Relaxed structures: P63/mmc Zr(0001) on P-62m Pd2Si(0001)

4 cells of Zr(0001) on 1 of Pd2Si(0001), with [2-1-10] along [11-20]; the film is strained by −0.1% and −0.1% in the plane and +0.1% along its normal. The learned potential PET-MAD placed the film on the substrate, for up to three pairs of terminations. DFT then relaxed up to 6 Å on each side of the interface, with the rest of the substrate held and the rest of the film rigid, and the same atoms of each slab alone.

The interface (Pd24Si12Zr20), relaxed in r2SCAN+rVV10:
56
Lattice="6.4656 0 0 -3.2328 5.5994 0 0 0 38.4" pbc="T T F"
Si 0 0.002 6.952
Pd 2.461 0 7.079
Pd 5.233 2.133 7.079
Pd 2.002 3.471 7.081
Si 3.232 1.868 8.536
Si 0 3.735 8.54
Pd 4.737 0.002 8.731
Pd 0.864 1.499 8.729
Pd -2.368 4.103 8.729
Si 0 0 10.444
Pd 2.554 0 10.459
Pd 5.186 2.211 10.459
Pd 1.955 3.389 10.459
Pd 4.753 0 12.168
Pd 0.856 1.483 12.168
Si 3.233 1.867 12.168
Si 0 3.733 12.168
Pd -2.377 4.116 12.168
Si 0 0 13.913
Pd 2.544 0 13.913
Pd -1.272 2.203 13.913
Pd 1.961 3.396 13.913
Si 3.232 1.866 15.609
Si 0 3.732 15.61
Pd 0.853 1.484 15.65
Pd -2.375 4.118 15.652
Pd 1.52 5.596 15.651
Pd 2.541 0.012 17.411
Pd 5.187 2.196 17.412
Pd 1.969 3.391 17.409
Si 3.231 5.599 17.381
Si 3.232 1.864 19.029
Si -0.003 3.731 19.013
Pd 0.811 1.426 19.197
Pd -2.406 4.181 19.195
Pd 1.589 5.585 19.196
Zr 2.993 0.014 21.27
Zr 4.957 2.589 21.27
Zr 1.746 2.996 21.269
Zr -0.002 0.004 21.455
Zr -0.001 3.735 23.816
Zr 4.786 0.869 23.853
Zr 1.588 1.01 23.856
Zr 3.317 3.713 23.85
Zr 1.615 2.799 26.439
Zr 4.848 2.799 26.439
Zr -0.001 5.598 26.439
Zr 3.231 5.598 26.439
Zr 1.616 0.93 29.047
Zr 4.848 0.93 29.047
Zr -0.001 3.73 29.047
Zr 3.232 3.73 29.047
Zr 1.603 2.798 31.476
Zr 4.836 2.798 31.476
Zr -0.013 5.598 31.476
Zr 3.22 5.598 31.476

The strained slab of P63/mmc Zr(0001) alone (Zr20), relaxed in r2SCAN+rVV10:
20
Lattice="6.4656 0 0 -3.2328 5.5994 0 0 0 24" pbc="T T F"
Zr -1.606 2.8 6.963
Zr 1.626 2.793 6.969
Zr -3.217 5.597 6.966
Zr 0.008 5.598 6.968
Zr 1.618 0.938 9.377
Zr 4.852 0.939 9.368
Zr 0.001 3.738 9.372
Zr 3.233 3.737 9.37
Zr 3.226 0.003 12.001
Zr 6.459 0.003 12.001
Zr 1.61 2.803 12.001
Zr 4.842 2.803 12.001
Zr 1.61 0.934 14.61
Zr 4.843 0.934 14.61
Zr -0.006 3.734 14.61
Zr 3.227 3.734 14.61
Zr 3.214 0.003 17.038
Zr 6.447 0.003 17.038
Zr 1.598 2.803 17.038
Zr 4.831 2.803 17.038

The interface (Pd24Si12Zr20), relaxed in r2SCAN+rVV10:
56
Lattice="6.4656 0 0 -3.2328 5.5994 0 0 0 38.4" pbc="T T F"
Pd 0.886 1.543 7.02
Pd -2.342 4.059 7.019
Pd 1.451 5.595 7.021
Si 3.231 1.868 7.29
Si -0.002 3.733 7.315
Si 0 0 8.643
Pd 5.2 2.173 8.749
Pd 2.513 0.008 8.75
Pd 1.981 3.42 8.751
Pd 4.761 0 10.468
Pd 0.851 1.479 10.467
Si 3.231 1.868 10.54
Si 0.001 3.735 10.534
Pd -2.378 4.123 10.467
Si 0 0 12.207
Pd 2.544 0 12.207
Pd -1.272 2.203 12.207
Pd 1.961 3.396 12.207
Pd 4.753 0 13.953
Pd 0.856 1.483 13.953
Si 3.233 1.867 13.953
Si 0 3.733 13.953
Pd -2.377 4.116 13.953
Pd 1.88 3.472 15.649
Pd -0.715 5.494 15.649
Pd -1.164 2.234 15.651
Si 0 0 15.765
Si -0.001 3.734 17.2
Pd 4.644 0.186 17.435
Pd 1.078 1.481 17.439
Pd 3.978 3.926 17.439
Si 3.234 1.867 18.797
Si 0.001 0 19.092
Pd -0.89 2.366 19.175
Pd 1.626 3.643 19.173
Pd -0.736 5.185 19.178
Zr 4.731 0.741 21.209
Zr 1.505 1.127 21.21
Zr 3.448 3.726 21.211
Zr -0.004 3.733 21.419
Zr -0.074 1.839 23.806
Zr 3.232 1.863 23.767
Zr 1.684 4.609 23.805
Zr -1.602 4.741 23.806
Zr 1.618 0.931 26.392
Zr 4.85 0.931 26.392
Zr 0.001 3.73 26.392
Zr 3.234 3.73 26.392
Zr 0.002 1.862 29
Zr 3.235 1.862 29
Zr -1.614 4.661 29
Zr 1.618 4.661 29
Zr 1.606 0.93 31.429
Zr 4.839 0.93 31.429
Zr -0.01 3.73 31.429
Zr 3.222 3.73 31.429
